Relaxed surfaces of ScZr2N3 (P-3m1)

Miller indices refer to the conventional cell with roughly a = 3.2 Å, c = 7.9 Å. A slab's termination, or an adsorbate's site, needn't be the most stable one. Unless it was free, the lattice is the bulk crystal's, which may come from another functional.

A (11-22) slab (15 N, 5 Sc and 10 Zr atoms), relaxed in RPBE with the first 16 atoms held:
30
Lattice="5.6226 0 0 0 8.6029 0 0 0 22.0185" pbc="T T F"
N 2.599 4.311 6.447
Sc 5.392 8.566 6.424
N 3.72 1.103 6.899
Zr 0.959 5.452 6.875
Zr 2.06 2.481 7.267
N 4.682 6.804 7.292
N 0.031 3.763 7.75
Sc 2.803 8.004 7.825
Zr 3.777 4.961 8.148
N 0.886 0.617 8.162
Zr 4.686 1.843 8.754
N 1.874 6.158 8.759
N 2.811 3.077 9.256
Sc 0 7.378 9.256
Zr 0.937 4.31 9.759
N 3.748 8.598 9.753
Zr 1.822 1.228 10.215
N 4.664 5.542 10.282
N 0.017 2.497 10.808
Sc 2.771 6.697 10.781
N 0.962 7.956 11.342
Zr 3.743 3.664 11.398
Zr 4.639 0.593 11.697
N 1.828 4.858 11.731
Sc 5.46 6.116 12.234
N 2.803 1.782 12.306
Zr 0.891 3.186 12.679
N 3.693 7.538 12.655
Zr 2.03 0.019 13.089
N 4.877 4.302 13.061

A (11-22) slab with H added as an adsorbate (1 H, 15 N, 5 Sc and 10 Zr atoms), relaxed in RPBE with the first 16 atoms held:
31
Lattice="5.6226 0 0 0 8.6029 0 0 0 22.0185" pbc="T T F"
Zr 2.052 0.022 6.416
N 4.886 4.305 6.473
Zr 0.888 3.177 6.861
N 3.716 7.542 6.857
N 2.823 1.789 7.199
Sc 5.488 6.112 7.294
Zr 4.669 0.595 7.806
N 1.835 4.861 7.792
Zr 3.738 3.676 8.127
N 0.984 7.962 8.172
N 0 2.464 8.759
Sc 2.811 6.765 8.759
Zr 1.874 1.231 9.262
N 4.686 5.545 9.256
Zr 0.937 4.31 9.76
N 3.748 8.598 9.765
Sc 0.017 7.395 10.207
N 2.827 3.075 10.32
Zr 4.748 1.9 10.799
N 1.867 6.157 10.807
N 0.913 0.62 11.349
Zr 3.769 4.962 11.379
Sc 2.812 8.022 11.705
N 0.035 3.744 11.781
N 4.702 6.796 12.215
Zr 2.071 2.494 12.265
N 3.731 1.127 12.641
Zr 0.954 5.483 12.636
N 2.607 4.33 13.076
Sc 5.422 8.549 13.053
H 1.516 7.386 13.552

A (11-22) slab with H added as an adsorbate (1 H, 15 N, 5 Sc and 10 Zr atoms), relaxed in RPBE with the first 16 atoms held:
31
Lattice="5.6226 0 0 0 8.6029 0 0 0 22.0185" pbc="T T F"
N 2.599 4.311 6.447
Sc 5.392 8.566 6.424
N 3.72 1.103 6.899
Zr 0.959 5.452 6.875
Zr 2.06 2.481 7.267
N 4.682 6.804 7.292
N 0.031 3.763 7.75
Sc 2.803 8.004 7.825
Zr 3.777 4.961 8.148
N 0.886 0.617 8.162
Zr 4.686 1.843 8.754
N 1.874 6.158 8.759
N 2.811 3.077 9.256
Sc 0 7.378 9.256
Zr 0.937 4.31 9.759
N 3.748 8.598 9.753
Zr 1.83 1.225 10.214
N 4.664 5.541 10.275
N 0.008 2.491 10.797
Sc 2.77 6.699 10.794
Zr 3.747 3.675 11.389
N 0.955 7.957 11.35
Zr 4.662 0.592 11.685
N 1.84 4.877 11.739
Sc 5.456 6.116 12.23
N 2.812 1.81 12.297
Zr 0.895 3.178 12.654
N 3.733 7.504 12.672
N 4.882 4.292 13.05
Zr 2.066 0.048 13.06
H 0.284 1.21 13.548

A (11-22) slab with H added as an adsorbate (1 H, 15 N, 5 Sc and 10 Zr atoms), relaxed in RPBE with the first 16 atoms held:
31
Lattice="5.6226 0 0 0 8.6029 0 0 0 22.0185" pbc="T T F"
N 2.599 4.311 6.447
Sc 5.392 8.566 6.424
N 3.72 1.103 6.899
Zr 0.959 5.452 6.875
Zr 2.06 2.481 7.267
N 4.682 6.804 7.292
N 0.031 3.763 7.75
Sc 2.803 8.004 7.825
Zr 3.777 4.961 8.148
N 0.886 0.617 8.162
Zr 4.686 1.843 8.754
N 1.874 6.158 8.759
N 2.811 3.077 9.256
Sc 0 7.378 9.256
Zr 0.937 4.31 9.759
N 3.748 8.598 9.753
Zr 1.824 1.231 10.21
N 4.674 5.542 10.275
N 0.034 2.497 10.807
Sc 2.797 6.669 10.766
N 0.971 7.965 11.322
Zr 3.767 3.675 11.418
Zr 4.598 0.616 11.683
N 1.861 4.837 11.712
N 2.795 1.8 12.305
Sc 5.475 6.151 12.397
N 3.695 7.53 12.616
Zr 0.932 3.177 12.673
N 4.902 4.28 13.07
Zr 1.983 8.505 13.089
H 0.774 7.152 14.018
